Relaxed structures: I4/mmm Tb2O2Te(101) on P3121 BaZnO2(10-10)

3 cells of Tb2O2Te(101) on 2 of BaZnO2(10-10), with [1-3-1] along [1-21-3]; the film is strained by +2.8% and −0.2% in the plane and −0.1% along its normal. The learned potential PET-MAD placed the film on the substrate, for up to three pairs of terminations. DFT then relaxed up to 6 Å on each side of the interface, with the rest of the substrate held and the rest of the film rigid, and the same atoms of each slab alone.

The interface (24 Ba, 84 O, 36 Tb, 18 Te and 24 Zn atoms), relaxed in r2SCAN+rVV10:
186
Lattice="5.8628 6.7012 0 -5.8628 6.7012 0 0 0 56" pbc="T T F"
Ba -4.889 6.277 7.223
Ba 0.974 6.277 7.223
O -1.333 6.71 7.707
O 4.53 6.71 7.707
O 2.1 4.282 8.207
O 2.1 10.984 8.207
Zn -2.381 5.579 8.808
Zn 3.482 5.579 8.808
Ba -2.122 8.92 8.85
Ba 3.741 8.92 8.85
O -3.83 7.025 9.426
O 2.033 7.025 9.426
O -1.623 4.763 10.389
O -1.623 11.465 10.389
Ba 1.034 4.463 10.607
Ba 1.034 11.164 10.607
Zn -4.679 7.816 10.947
Zn 1.183 7.816 10.947
O -0.518 1.979 10.971
O -0.518 8.681 10.971
O -3.425 9.187 11.744
O 2.438 9.187 11.744
Zn -1.711 3.363 11.806
Zn -1.711 10.064 11.806
Ba -1.921 6.713 12.166
Ba 3.942 6.713 12.166
O -4.55 6.441 12.415
O 1.313 6.441 12.415
O -0.819 4.189 13.289
O -0.819 10.89 13.289
Ba 0.904 2.234 13.921
Zn 0.501 5.584 13.921
Ba 0.904 8.935 13.921
Zn 0.501 12.286 13.921
O -0.819 6.979 14.553
O 5.044 6.979 14.553
O 1.328 4.746 15.434
O 1.328 11.447 15.434
Ba -1.918 4.467 15.677
Ba -1.918 11.169 15.677
Zn -1.716 7.818 16.026
Zn 4.147 7.818 16.026
O -3.44 8.656 16.067
O 2.423 8.656 16.067
O -0.509 2.512 16.853
Zn 1.215 3.351 16.893
O -0.509 9.213 16.853
Zn 1.215 10.052 16.893
Ba -4.849 6.701 17.243
Ba 1.014 6.701 17.243
O -1.604 6.423 17.485
O 4.259 6.423 17.485
O 2.112 4.189 18.366
O 2.112 10.89 18.366
Zn -2.43 5.584 18.998
Zn 3.432 5.584 18.998
Ba -2.027 8.935 18.998
Ba 3.836 8.935 18.998
O -3.75 6.979 19.631
O 2.112 6.979 19.631
O -1.604 4.746 20.512
O -1.604 11.447 20.512
Ba 1.014 4.467 20.754
Ba 1.014 11.169 20.754
O -0.509 1.955 21.144
Zn -4.647 7.818 21.103
Zn 1.215 7.818 21.103
O -0.509 8.656 21.144
O -3.434 9.205 21.882
O 2.471 9.226 21.873
Zn -1.664 3.36 22.023
Zn -1.724 10.055 21.999
Ba -1.958 6.688 22.216
Ba 3.913 6.668 22.245
O -4.614 6.429 22.555
O 1.29 6.455 22.595
O -0.686 4.196 23.476
O -0.962 10.906 23.531
Ba 0.869 9.036 23.984
Ba 0.954 2.151 24.062
Zn 0.456 5.715 24.149
Zn 0.425 12.259 24.071
O 4.933 6.942 24.625
O -1.085 7.069 24.559
Zn 3.953 8.269 25.4
O 1.48 11.451 25.413
Zn -1.68 8.365 25.735
Ba -1.918 4.97 26.031
O 1.083 5.463 25.995
O 2.311 8.58 26.086
O -3.314 9.248 26.196
O -0.601 2.683 26.333
Ba 4.009 4.906 26.297
O -0.209 9.157 26.585
Zn 0.967 3.726 26.86
Zn 1.311 10.265 26.922
Tb 0.913 7.302 27.525
O -1.396 6.828 27.979
Tb -1.161 1.458 28.22
O 3.032 6.717 28.164
Tb -3.211 8.078 28.217
O -5.137 7.065 28.324
Te -3.293 3.778 29.166
Te 0.744 3.819 29.416
Te -1.315 10.455 29.524
O 0.8 7.324 29.917
Tb -1.158 6.353 30.324
O -3.128 7.359 30.26
O 4.692 7.429 30.284
Tb 2.769 6.308 30.399
Tb -5.113 6.317 30.485
Tb 0.786 8.96 31.626
Tb -1.168 2.339 31.783
Tb -3.082 9.024 31.753
O -1.116 7.88 32.009
O 2.725 7.932 32.015
O 0.802 1.263 32.053
Te -2.994 4.845 32.854
Te 0.897 4.87 32.946
Te -1.016 11.614 33.093
O -1.146 1.817 33.893
O -3.1 8.518 33.893
O 0.809 8.518 33.893
Tb -5.053 7.485 34.248
Tb -1.145 7.485 34.248
Tb 2.764 7.485 34.248
Tb -1.145 3.452 35.415
Tb 2.763 3.452 35.415
Tb 0.809 10.153 35.415
O 0.809 2.419 35.769
O -1.145 9.12 35.769
O 2.763 9.12 35.769
Te -3.098 6.075 36.698
Te 0.811 6.075 36.698
Te 4.719 6.075 36.698
O -1.146 3.026 37.626
O -3.1 9.728 37.626
O 0.809 9.728 37.626
Tb 0.809 1.993 37.981
Tb -1.145 8.695 37.981
Tb 2.764 8.695 37.981
Tb -1.145 4.661 39.148
Tb 2.763 4.661 39.148
Tb 0.809 11.362 39.148
O -3.099 3.628 39.502
O 0.809 3.628 39.502
O -1.145 10.33 39.502
Te -3.098 7.285 40.431
Te 0.811 7.285 40.431
Te 4.719 7.285 40.431
O -1.146 4.236 41.359
O 2.763 4.236 41.359
O 0.809 10.937 41.359
Tb 0.809 3.203 41.714
Tb -1.145 9.904 41.714
Tb 2.764 9.904 41.714
Tb -5.054 5.871 42.881
Tb -1.145 5.871 42.881
Tb 2.763 5.871 42.881
O -3.099 4.838 43.235
O 0.809 4.838 43.235
O -1.145 11.539 43.235
Te -1.143 1.793 44.165
Te -3.098 8.494 44.165
Te 0.811 8.494 44.165
O -1.145 5.441 45.075
O 2.764 5.441 45.075
O 0.81 12.142 45.075
Tb -3.1 4.342 45.37
Tb 0.809 4.342 45.37
Tb -1.145 11.043 45.37
Tb -5.053 7.073 46.664
Tb -1.145 7.073 46.664
Tb 2.764 7.073 46.664
O -3.098 6.027 46.861
O 0.81 6.027 46.861
O 4.719 6.027 46.861
Te -1.145 2.926 47.87
Te -3.099 9.627 47.87
Te 0.809 9.627 47.87
Tb -3.098 5.293 48.826
Tb 0.811 5.293 48.826
O -5.053 6.262 48.818
O -1.144 6.262 48.818
O 2.764 6.262 48.818
Tb -1.144 11.995 48.826

The strained slab of I4/mmm Tb2O2Te(101) alone (36 O, 36 Tb and 18 Te atoms), relaxed in r2SCAN+rVV10:
90
Lattice="5.8628 6.7012 0 -5.8628 6.7012 0 0 0 33.6" pbc="T T F"
Tb -1.144 1.383 6.51
O -5.052 7.095 6.527
O -1.144 7.095 6.527
O 2.765 7.095 6.527
Tb -3.098 8.085 6.51
Tb 0.81 8.085 6.51
Te -3.097 3.73 7.468
Te 0.812 3.73 7.468
Te -1.143 10.431 7.468
O -3.098 7.342 8.479
O 0.81 7.342 8.479
O 4.719 7.342 8.479
Tb -5.052 6.277 8.666
Tb -1.144 6.277 8.666
Tb 2.765 6.277 8.666
Tb -1.144 2.337 9.971
Tb -3.098 9.038 9.971
Tb 0.81 9.038 9.971
O 0.81 1.224 10.275
O -1.144 7.925 10.275
O 2.764 7.925 10.275
Te -3.103 4.869 11.195
Te 0.806 4.87 11.195
Te -1.148 11.571 11.195
O -1.144 1.831 12.129
O -3.099 8.533 12.129
O 0.81 8.533 12.129
Tb -5.052 7.5 12.484
Tb -1.144 7.5 12.484
Tb 2.765 7.5 12.484
Tb -1.144 3.466 13.652
Tb 2.765 3.466 13.652
Tb 0.81 10.168 13.652
O 0.81 2.433 14.005
O -1.144 9.135 14.005
O 2.765 9.135 14.005
Te -3.097 6.09 14.935
Te 0.812 6.09 14.935
Te 4.72 6.09 14.935
O -1.144 3.041 15.863
O -3.099 9.742 15.863
O 0.81 9.742 15.863
Tb 0.81 2.008 16.218
Tb -1.144 8.709 16.218
Tb 2.765 8.709 16.218
Tb -1.144 4.676 17.385
Tb 2.764 4.676 17.385
Tb 0.81 11.377 17.385
O -3.098 3.643 17.738
O 0.81 3.643 17.738
O -1.144 10.344 17.738
Te -3.097 7.3 18.668
Te 0.812 7.3 18.668
Te 4.72 7.3 18.668
O -1.144 4.251 19.596
O 2.764 4.251 19.596
O 0.81 10.952 19.596
Tb 0.81 3.218 19.951
Tb -1.144 9.919 19.951
Tb 2.765 9.919 19.951
Tb -5.052 5.886 21.118
Tb -1.144 5.886 21.118
Tb 2.764 5.886 21.118
O -3.098 4.853 21.471
O 0.81 4.853 21.471
O -1.144 11.554 21.471
Te -1.142 1.808 22.401
Te -3.097 8.509 22.401
Te 0.812 8.509 22.401
O -1.143 5.455 23.311
O 2.765 5.455 23.311
O 0.811 12.156 23.311
Tb -3.098 4.356 23.606
Tb 0.81 4.356 23.606
Tb -1.144 11.058 23.606
Tb -5.052 7.088 24.901
Tb -1.143 7.088 24.901
Tb 2.765 7.088 24.901
O -3.097 6.042 25.098
O 0.811 6.042 25.098
O 4.72 6.042 25.098
Te -1.144 2.941 26.106
Te -3.098 9.642 26.106
Te 0.811 9.642 26.106
Tb -3.097 5.308 27.063
Tb 0.812 5.308 27.063
O -5.051 6.277 27.055
O -1.143 6.277 27.055
O 2.765 6.277 27.055
Tb -1.142 12.009 27.063

The interface (24 Ba, 84 O, 36 Tb, 18 Te and 24 Zn atoms), relaxed in r2SCAN+rVV10:
186
Lattice="5.8628 6.7012 0 -5.8628 6.7012 0 0 0 56" pbc="T T F"
O -0.645 1.656 7.114
O -0.645 8.357 7.114
Zn 1.134 1.402 7.39
Zn 1.134 8.104 7.39
Zn -1.572 2.989 8.046
Zn -1.572 9.69 8.046
O -3.348 9.137 8.092
O 2.515 9.137 8.092
Ba -1.966 6.457 8.212
Ba 3.896 6.457 8.212
O -4.465 6.549 8.605
O 1.398 6.549 8.605
O -0.884 4.204 9.304
O -0.884 10.905 9.304
Zn 0.502 5.571 9.943
Zn 0.502 12.272 9.943
Ba 0.913 2.254 10.151
Ba 0.913 8.955 10.151
O -0.903 6.934 10.634
O 4.96 6.934 10.634
O 1.249 4.733 11.53
O 1.249 11.434 11.53
Ba -1.923 4.493 11.756
Ba -1.922 11.194 11.756
Zn -1.716 7.811 12.129
Zn 4.146 7.811 12.129
O -3.44 8.656 12.192
O 2.423 8.656 12.192
O -0.509 2.512 12.978
Zn 1.215 3.351 13.019
O -0.509 9.213 12.978
Zn 1.215 10.052 13.019
Ba -4.849 6.701 13.368
Ba 1.014 6.701 13.368
O -1.604 6.423 13.611
O 4.259 6.423 13.611
O 2.112 4.189 14.492
O 2.112 10.89 14.492
Zn -2.43 5.584 15.124
Zn 3.432 5.584 15.124
Ba -2.027 8.935 15.124
Ba 3.836 8.935 15.124
O -3.75 6.979 15.756
O 2.112 6.979 15.756
O -1.604 4.746 16.637
O -1.604 11.447 16.637
Ba 1.014 4.467 16.88
Ba 1.014 11.169 16.88
Zn -4.647 7.818 17.229
Zn 1.215 7.818 17.229
O -0.509 1.955 17.269
O -0.509 8.656 17.269
Zn -1.716 3.351 18.096
O -3.44 9.213 18.056
O 2.423 9.213 18.056
Zn -1.716 10.052 18.096
Ba -1.918 6.701 18.445
Ba 3.945 6.701 18.445
O -4.535 6.423 18.688
O 1.328 6.423 18.688
O -0.819 4.189 19.569
O -0.819 10.89 19.569
Ba 0.904 2.234 20.201
Zn 0.501 5.584 20.201
Ba 0.904 8.935 20.201
Zn 0.501 12.286 20.201
O -0.819 6.979 20.833
O 5.044 6.979 20.833
O 1.268 4.796 21.73
O 1.283 11.365 21.728
Ba -1.932 4.458 21.961
Ba -1.948 11.164 21.96
Zn -1.707 7.831 22.268
Zn 4.127 7.786 22.32
O -3.421 8.7 22.308
O 2.391 8.571 22.464
Zn 1.155 3.349 23.059
O -0.529 2.489 23.17
Zn 1.252 9.993 23.233
O -0.496 9.174 23.345
Ba -4.78 6.647 23.505
O 4.402 6.372 23.69
O -1.912 6.452 23.659
Ba 0.828 6.607 23.841
O 2.172 4.202 24.403
O 2.223 10.81 24.755
Zn 3.492 5.553 25.11
Ba -2.248 8.792 25.166
Ba 3.891 8.936 25.334
Zn -2.435 5.618 25.424
O -3.892 6.88 26.063
O 2.589 7.024 26.09
O -0.642 5.647 26.163
O 3.871 4.427 26.585
Ba 1.132 3.802 26.7
Ba 0.458 10.544 26.768
Tb 3.494 6.16 28.051
Tb -0.516 6.451 28.252
Tb -4.228 6.745 28.29
O -0.203 12.209 28.428
O 1.443 5.373 28.489
O -2.468 5.471 28.477
Te -0.601 2.166 29.134
Te -2.301 8.997 29.124
Te 1.48 8.875 29.523
O 3.499 5.81 30.305
O -0.456 5.824 30.378
O -4.31 5.936 30.417
Tb -2.425 4.804 30.598
Tb 1.519 4.81 30.643
Tb -0.358 11.555 30.599
Tb -0.426 7.528 31.831
Tb 3.484 7.504 31.785
Tb -4.322 7.567 31.871
O 1.534 6.447 32.17
O -2.375 6.482 32.182
O 5.44 6.483 32.169
Te -0.405 3.358 33.011
Te -2.363 10.07 33.006
Te 1.546 10.131 33.164
O -4.329 7.057 34.013
O -0.42 7.057 34.013
O 3.488 7.057 34.013
Tb -2.374 6.024 34.368
Tb 1.534 6.024 34.368
Tb -0.42 12.725 34.368
Tb 1.534 1.991 35.535
Tb -0.42 8.692 35.535
Tb 3.488 8.692 35.535
O -0.42 0.958 35.889
O -2.374 7.659 35.889
O 1.534 7.659 35.889
Te -0.418 4.614 36.818
Te 3.49 4.614 36.818
Te 1.536 11.315 36.818
O -4.329 8.267 37.746
O -0.421 8.267 37.746
O 3.488 8.267 37.746
Tb -0.42 0.533 38.101
Tb -2.374 7.234 38.101
Tb 1.534 7.234 38.101
Tb -2.374 3.2 39.268
Tb 1.534 3.2 39.268
Tb -0.42 9.902 39.268
O -0.42 2.168 39.622
O -2.374 8.869 39.622
O 1.534 8.869 39.622
Te -4.327 5.824 40.551
Te -0.418 5.824 40.551
Te 3.49 5.824 40.551
O -2.375 2.775 41.479
O 1.534 2.775 41.479
O -0.421 9.476 41.479
Tb -0.42 1.742 41.834
Tb -2.374 8.443 41.834
Tb 1.534 8.443 41.834
Tb -2.374 4.41 43.001
Tb 1.534 4.41 43.001
Tb -0.42 11.111 43.001
O -0.42 3.377 43.355
O -2.374 10.079 43.355
O 1.534 10.078 43.355
Te -4.327 7.034 44.285
Te -0.418 7.034 44.285
Te 3.49 7.034 44.285
O -2.374 3.98 45.195
O 1.535 3.98 45.195
O -0.42 10.681 45.195
Tb -0.42 2.881 45.49
Tb -2.374 9.582 45.49
Tb 1.534 9.582 45.49
Tb -2.374 5.612 46.784
Tb 1.535 5.612 46.784
Tb -0.42 12.313 46.784
O -0.419 4.567 46.981
O 3.489 4.567 46.981
O 1.535 11.268 46.981
Te -4.328 8.167 47.99
Te -0.42 8.167 47.99
Te 3.489 8.167 47.99
Tb -0.418 3.833 48.946
O -2.373 4.801 48.938
O 1.535 4.801 48.938
Tb -2.373 10.534 48.946
Tb 1.536 10.534 48.946
O -0.419 11.503 48.938

The interface (24 Ba, 84 O, 36 Tb, 18 Te and 24 Zn atoms), relaxed in r2SCAN+rVV10:
186
Lattice="5.8628 6.7012 0 -5.8628 6.7012 0 0 0 56" pbc="T T F"
Ba 0.861 4.152 7.117
Ba 0.861 10.853 7.117
O -1.633 4.737 7.156
O -1.633 11.438 7.156
O -0.451 1.936 7.816
O -0.451 8.637 7.816
Zn -4.771 7.705 8.086
Zn 1.092 7.705 8.086
Zn -1.804 3.288 8.39
Zn -1.804 9.989 8.39
O -3.445 8.991 8.574
O 2.418 8.991 8.574
Ba -1.903 6.571 8.784
Ba 3.96 6.571 8.784
O -4.562 6.035 8.896
O 1.3 6.035 8.896
O -0.915 4.135 10.031
O -0.915 10.836 10.031
Zn 0.445 5.524 10.585
Zn 0.445 12.225 10.585
Ba 0.842 2.341 10.723
Ba 0.842 9.042 10.723
O -0.734 6.978 11.277
O 5.129 6.978 11.277
O 1.328 4.746 12.13
O 1.328 11.447 12.13
Ba -1.918 4.467 12.373
Ba -1.918 11.169 12.373
Zn -1.716 7.818 12.722
Zn 4.147 7.818 12.722
O -3.44 8.656 12.763
O 2.423 8.656 12.763
O -0.509 2.512 13.549
O -0.509 9.213 13.549
Zn 1.215 3.351 13.59
Zn 1.215 10.052 13.59
Ba -4.849 6.701 13.939
Ba 1.014 6.701 13.939
O -1.604 6.423 14.181
O 4.259 6.423 14.181
O 2.112 4.189 15.062
O 2.112 10.89 15.062
Zn -2.43 5.584 15.694
Zn 3.432 5.584 15.694
Ba -2.027 8.935 15.694
Ba 3.836 8.935 15.694
O -3.75 6.979 16.327
O 2.112 6.979 16.327
O -1.604 4.746 17.208
O -1.604 11.447 17.208
Ba 1.014 4.467 17.45
Ba 1.014 11.169 17.45
O -0.509 1.955 17.84
Zn -4.647 7.818 17.799
Zn 1.215 7.818 17.799
O -0.509 8.656 17.84
O -3.44 9.213 18.626
O 2.423 9.213 18.626
Zn -1.716 3.351 18.667
Zn -1.716 10.052 18.667
Ba -1.918 6.701 19.016
Ba 3.945 6.701 19.016
O -4.535 6.423 19.258
O 1.328 6.423 19.258
O -0.819 4.189 20.139
O -0.819 10.89 20.139
Ba 0.904 2.234 20.772
Zn 0.501 5.584 20.772
Ba 0.904 8.935 20.772
Zn 0.501 12.286 20.772
O 5.072 7.022 21.367
O -0.891 6.91 21.544
O 1.337 11.304 22.177
O 1.256 4.771 22.316
Ba 3.879 4.551 22.517
Ba -1.895 4.454 22.552
Zn -1.609 8.104 22.779
Zn 4.143 7.859 22.872
O 2.385 8.569 22.901
O -3.378 8.666 22.881
O -0.454 2.555 23.675
Zn 1.275 3.372 23.776
Zn 1.253 9.991 23.755
Ba -4.819 6.686 23.874
O -0.499 9.192 23.894
O 4.472 6.403 24.142
Ba 0.941 6.651 24.433
O -3.358 4.24 24.862
O 2.449 4.24 25.012
Zn 3.732 5.619 25.673
Ba -1.861 2.405 25.968
O -1.236 6.413 26.015
Zn -2.99 5.585 26.159
Ba -2.191 9.04 26.185
O -4.322 7.024 26.297
O 2.552 7.107 26.287
O -1.302 11.856 27.412
O -3.09 4.998 28.146
Tb -5.2 6.08 28.052
Tb -1.022 6.065 28.221
Tb 2.647 6.131 28.241
O 0.818 4.956 28.394
Te 0.71 8.473 29.227
Te -1.165 1.639 29.369
Te -3.105 8.328 29.505
O 0.667 11.948 30.173
O -1.177 5.22 30.292
O 2.857 5.216 30.305
Tb -3.168 4.263 30.352
Tb 0.819 4.198 30.495
Tb -1.167 10.794 30.766
Tb -5.078 6.9 31.777
Tb -1.181 6.872 31.793
Tb 2.761 6.914 31.808
O -3.157 5.789 32.082
O 0.812 5.831 32.093
O 4.713 5.818 32.157
Te 0.821 9.456 33.007
Te -1.131 2.757 33.062
Te -3.082 9.496 33.129
O -5.073 6.424 33.977
O -1.165 6.424 33.977
O 2.744 6.424 33.977
Tb -3.118 5.391 34.332
Tb 0.79 5.391 34.332
Tb 4.699 5.391 34.332
Tb 0.79 1.357 35.499
Tb -1.164 8.059 35.499
Tb 2.744 8.059 35.499
O -3.118 7.026 35.853
O 0.79 7.026 35.853
O 4.699 7.026 35.853
Te -1.163 3.981 36.783
Te 2.746 3.981 36.783
Te 0.792 10.682 36.783
O 0.79 0.932 37.71
O -1.165 7.634 37.71
O 2.744 7.634 37.71
Tb -3.118 6.601 38.065
Tb 0.79 6.601 38.065
Tb 4.699 6.601 38.065
Tb 0.79 2.567 39.233
Tb -1.164 9.268 39.233
Tb 2.744 9.268 39.233
O -1.164 1.534 39.586
O -3.118 8.236 39.586
O 0.79 8.236 39.586
Te -1.163 5.191 40.516
Te 2.746 5.191 40.516
Te 0.792 11.892 40.516
O 0.79 2.142 41.444
O -1.165 8.843 41.444
O 2.744 8.843 41.444
Tb -3.118 7.81 41.798
Tb 0.79 7.81 41.798
Tb 4.699 7.81 41.798
Tb -3.118 3.777 42.966
Tb 0.79 3.777 42.966
Tb -1.164 10.478 42.966
O -1.164 2.744 43.319
O -3.118 9.445 43.319
O 0.79 9.445 43.319
Te -5.071 6.4 44.249
Te -1.162 6.4 44.249
Te 2.746 6.4 44.249
O 0.791 3.346 45.159
O -1.164 10.048 45.159
O 2.745 10.048 45.159
Tb -1.164 2.248 45.454
Tb -3.119 8.949 45.454
Tb 0.79 8.949 45.454
Tb -3.118 4.979 46.748
Tb 0.791 4.979 46.748
Tb -1.164 11.68 46.748
O -1.163 3.933 46.946
O 2.745 3.933 46.946
O 0.791 10.635 46.946
Te -5.072 7.533 47.954
Te -1.164 7.533 47.954
Te 2.745 7.533 47.954
Tb -1.163 3.199 48.91
Tb 2.746 3.199 48.91
O -3.117 4.168 48.903
O 0.791 4.168 48.903
Tb 0.792 9.9 48.91
O -1.163 10.869 48.903
